Relaxed structures from a DFT study of F at the Σ5 (001) twist grain boundary in fcc Rh

They can include metastable forms and reference structures, such as a clean host or a free molecule. Learned potentials proposed many of the starting structures, and made any amorphous part.

A slab (FRh150), relaxed in r2SCAN with the first 20 atoms held:
151
Lattice="6.0093 6.0093 0 -6.0093 6.0093 0 0 0 39.71" pbc="T T F"
Rh 0.605 3.029 19.661
Rh -1.831 4.188 19.656
Rh 4.178 4.187 19.656
Rh -4.195 5.39 19.652
Rh 1.814 5.39 19.652
Rh -3.036 7.826 19.664
Rh 2.973 7.825 19.664
Rh 0.605 9.038 19.661
Rh -0.605 6.606 19.913
Rh 5.404 6.606 19.913
Rh -3.582 3.59 21.702
Rh 2.427 3.589 21.702
Rh -1.147 4.804 21.945
Rh -2.357 7.175 21.948
Rh 3.652 7.175 21.948
Rh -1.147 10.813 21.945
Rh 0.012 2.368 21.956
Rh -4.791 6.016 21.954
Rh 1.218 6.016 21.954
Rh 0.012 8.377 21.956
Rh 1.191 1.201 6.488
Rh -1.212 2.403 6.488
Rh 2.393 3.605 6.488
Rh -0.01 4.807 6.488
Rh -2.414 6.009 6.488
Rh 3.596 6.009 6.488
Rh 1.191 7.21 6.488
Rh -1.212 8.412 6.488
Rh 2.393 9.614 6.488
Rh -0.01 10.816 6.488
Rh 0.591 3.004 8.309
Rh -1.814 4.206 8.309
Rh 4.196 4.206 8.309
Rh -4.217 5.408 8.309
Rh 1.792 5.408 8.309
Rh -0.611 6.609 8.309
Rh 5.398 6.61 8.309
Rh -3.015 7.812 8.309
Rh 2.994 7.812 8.309
Rh 0.591 9.013 8.309
Rh 1.191 1.2 10.216
Rh -1.211 2.403 10.216
Rh 2.393 3.605 10.215
Rh -0.011 4.807 10.216
Rh -2.414 6.01 10.216
Rh 3.596 6.01 10.216
Rh 1.191 7.209 10.216
Rh -1.211 8.412 10.216
Rh 2.393 9.614 10.215
Rh -0.011 10.816 10.216
Rh 0.59 3.004 12.125
Rh -1.812 4.206 12.124
Rh 4.197 4.206 12.124
Rh -4.217 5.409 12.124
Rh 1.792 5.409 12.124
Rh -0.611 6.61 12.129
Rh 5.398 6.61 12.129
Rh -3.015 7.811 12.124
Rh 2.995 7.811 12.124
Rh 0.59 9.013 12.125
Rh 1.192 1.207 14.023
Rh -1.218 2.403 14.024
Rh 2.393 3.605 14.02
Rh -0.005 4.807 14.024
Rh -2.414 6.002 14.024
Rh 3.595 6.002 14.024
Rh 1.192 7.217 14.023
Rh -1.218 8.412 14.024
Rh 2.393 9.614 14.021
Rh -0.004 10.817 14.024
Rh 0.582 3.001 15.922
Rh -1.805 4.207 15.921
Rh 4.204 4.207 15.922
Rh -4.219 5.416 15.923
Rh 1.791 5.416 15.923
Rh -0.612 6.61 15.921
Rh 5.398 6.61 15.921
Rh -3.013 7.804 15.923
Rh 2.996 7.804 15.923
Rh 0.582 9.011 15.922
Rh 1.179 1.198 17.841
Rh -1.208 2.391 17.84
Rh 2.392 3.603 17.8
Rh -0.014 4.819 17.837
Rh -2.4 6.013 17.838
Rh 3.609 6.013 17.839
Rh 1.179 7.207 17.841
Rh -1.208 8.4 17.84
Rh 2.392 9.613 17.8
Rh -0.014 10.829 17.837
Rh -0.57 0.582 23.809
Rh -1.785 2.992 23.77
Rh 0.645 4.186 23.772
Rh -2.976 5.38 23.771
Rh 3.033 5.38 23.77
Rh -0.57 6.592 23.81
Rh -4.171 7.808 23.774
Rh 1.838 7.809 23.774
Rh -1.785 9.001 23.771
Rh 0.645 10.196 23.772
Rh 0.033 2.394 25.686
Rh -3.573 3.589 25.686
Rh 2.436 3.588 25.685
Rh -1.171 4.782 25.683
Rh -4.77 5.99 25.685
Rh 1.241 5.991 25.684
Rh -2.38 7.193 25.687
Rh 3.629 7.197 25.686
Rh 0.032 8.407 25.687
Rh -1.174 10.793 25.683
Rh -0.571 0.586 27.587
Rh -1.77 2.979 27.583
Rh 0.633 4.197 27.58
Rh -2.964 5.39 27.583
Rh 3.04 5.391 27.58
Rh -0.569 6.594 27.584
Rh -4.182 7.796 27.58
Rh 1.829 7.795 27.58
Rh -1.772 8.991 27.58
Rh 0.629 10.206 27.583
Rh 0.036 2.39 29.496
Rh -3.575 3.591 29.483
Rh 2.435 3.592 29.49
Rh -1.167 4.793 29.497
Rh -4.775 5.991 29.486
Rh 1.235 5.989 29.495
Rh -2.376 7.201 29.491
Rh 3.631 7.193 29.496
Rh 0.034 8.391 29.491
Rh -1.174 10.798 29.497
Rh -0.564 0.583 31.385
Rh -1.777 2.991 31.383
Rh 0.63 4.189 31.403
Rh -2.975 5.398 31.38
Rh 3.038 5.391 31.404
Rh -0.556 6.589 31.408
Rh -4.17 7.813 31.405
Rh 1.831 7.778 31.405
Rh -1.785 9.004 31.405
Rh 0.633 10.193 31.379
Rh 0.017 2.371 33.207
Rh -3.58 3.596 33.211
Rh -1.201 4.791 33.207
Rh -4.771 5.986 33.21
Rh -2.371 7.184 33.216
Rh 3.652 7.212 33.207
Rh 0.031 8.408 33.216
Rh -1.14 10.801 33.207
Rh 2.463 3.529 33.28
Rh 1.206 6.053 33.28
F 1.837 4.792 34.823

A slab (FRh149), relaxed in r2SCAN with the first 20 atoms held:
150
Lattice="6.0093 6.0093 0 -6.0093 6.0093 0 0 0 39.71" pbc="T T F"
Rh 0.605 3.029 19.661
Rh -1.831 4.188 19.656
Rh 4.178 4.187 19.656
Rh -4.195 5.39 19.652
Rh 1.814 5.39 19.652
Rh -3.036 7.826 19.664
Rh 2.973 7.825 19.664
Rh 0.605 9.038 19.661
Rh -0.605 6.606 19.913
Rh 5.404 6.606 19.913
Rh -3.582 3.59 21.702
Rh 2.427 3.589 21.702
Rh -1.147 4.804 21.945
Rh -2.357 7.175 21.948
Rh 3.652 7.175 21.948
Rh -1.147 10.813 21.945
Rh 0.012 2.368 21.956
Rh -4.791 6.016 21.954
Rh 1.218 6.016 21.954
Rh 0.012 8.377 21.956
F 1.939 5.248 5.214
Rh -1.226 2.392 6.507
Rh 2.389 3.567 6.502
Rh -3.61 3.653 6.505
Rh -0.013 4.789 6.496
Rh -2.413 6.03 6.508
Rh 3.6 6.017 6.49
Rh -4.825 7.192 6.509
Rh -1.227 8.412 6.515
Rh 0.006 10.806 6.516
Rh 0.578 2.995 8.342
Rh -1.784 4.221 8.297
Rh -4.21 5.404 8.337
Rh 1.778 5.432 8.326
Rh -0.58 6.623 8.295
Rh 5.353 6.596 8.3
Rh -3.02 7.843 8.307
Rh 2.955 7.812 8.29
Rh 0.61 8.976 8.29
Rh -1.804 10.213 8.336
Rh -1.214 2.405 10.216
Rh 2.393 3.603 10.224
Rh -0.011 4.815 10.217
Rh -2.41 5.995 10.226
Rh 3.585 6.01 10.216
Rh -4.806 7.211 10.214
Rh 1.191 7.212 10.209
Rh -1.206 8.41 10.21
Rh 2.392 9.604 10.212
Rh -0.011 10.825 10.216
Rh 0.581 3.001 12.12
Rh -1.812 4.199 12.129
Rh 4.197 4.207 12.123
Rh -4.208 5.41 12.113
Rh 1.79 5.408 12.128
Rh -0.611 6.61 12.13
Rh 5.403 6.599 12.119
Rh -3.011 7.819 12.119
Rh 2.996 7.807 12.126
Rh 0.588 9.013 12.124
Rh 1.193 1.206 14.021
Rh -1.218 2.401 14.02
Rh 2.391 3.604 14.021
Rh -0.005 4.804 14.027
Rh -2.413 6.002 14.024
Rh 3.597 6.001 14.023
Rh 1.19 7.216 14.026
Rh -1.219 8.414 14.017
Rh 2.393 9.613 14.021
Rh -0.001 10.819 14.023
Rh 0.582 2.999 15.922
Rh -1.806 4.206 15.926
Rh 4.205 4.207 15.925
Rh -4.217 5.416 15.922
Rh 1.791 5.415 15.923
Rh -0.612 6.611 15.92
Rh 5.399 6.609 15.921
Rh -3.013 7.805 15.922
Rh 2.997 7.802 15.922
Rh 0.583 9.011 15.921
Rh 1.178 1.198 17.842
Rh -1.208 2.39 17.839
Rh 2.393 3.603 17.799
Rh -0.014 4.819 17.837
Rh -2.4 6.014 17.837
Rh 3.609 6.014 17.838
Rh 1.179 7.206 17.84
Rh -1.208 8.399 17.84
Rh 2.393 9.612 17.801
Rh -0.015 10.827 17.836
Rh -0.57 0.582 23.81
Rh -1.785 2.991 23.772
Rh 0.644 4.186 23.772
Rh -2.976 5.38 23.771
Rh 3.033 5.38 23.771
Rh -0.57 6.592 23.81
Rh -4.171 7.808 23.774
Rh 1.838 7.809 23.775
Rh -1.785 9.001 23.772
Rh 0.644 10.196 23.772
Rh 0.032 2.395 25.686
Rh -3.574 3.589 25.686
Rh 2.436 3.589 25.686
Rh -1.173 4.783 25.685
Rh -4.769 5.99 25.686
Rh 1.241 5.99 25.686
Rh -2.379 7.196 25.686
Rh 3.63 7.196 25.686
Rh 0.032 8.404 25.686
Rh -1.173 10.792 25.685
Rh -0.569 0.584 27.585
Rh -1.772 2.982 27.582
Rh 0.632 4.196 27.582
Rh -2.968 5.392 27.582
Rh 3.041 5.392 27.582
Rh -0.569 6.593 27.585
Rh -4.181 7.796 27.582
Rh 1.828 7.795 27.582
Rh -1.772 8.991 27.582
Rh 0.632 10.205 27.582
Rh 0.031 2.387 29.494
Rh -3.574 3.589 29.49
Rh 2.435 3.589 29.49
Rh -1.171 4.79 29.494
Rh -4.775 5.992 29.494
Rh 1.234 5.992 29.494
Rh -2.373 7.195 29.494
Rh 3.636 7.194 29.494
Rh 0.031 8.397 29.494
Rh -1.171 10.8 29.494
Rh -0.57 0.584 31.4
Rh -1.771 2.989 31.398
Rh 0.632 4.188 31.398
Rh -2.975 5.392 31.399
Rh 3.035 5.392 31.399
Rh -0.57 6.593 31.4
Rh -4.174 7.795 31.399
Rh 1.835 7.795 31.399
Rh -1.772 8.998 31.398
Rh 0.632 10.198 31.398
Rh 0.031 2.387 33.221
Rh -3.574 3.589 33.221
Rh 2.435 3.589 33.221
Rh -1.171 4.791 33.221
Rh -4.777 5.992 33.221
Rh 1.233 5.992 33.221
Rh -2.372 7.195 33.221
Rh 3.637 7.195 33.221
Rh 0.031 8.396 33.221
Rh -1.171 10.8 33.221
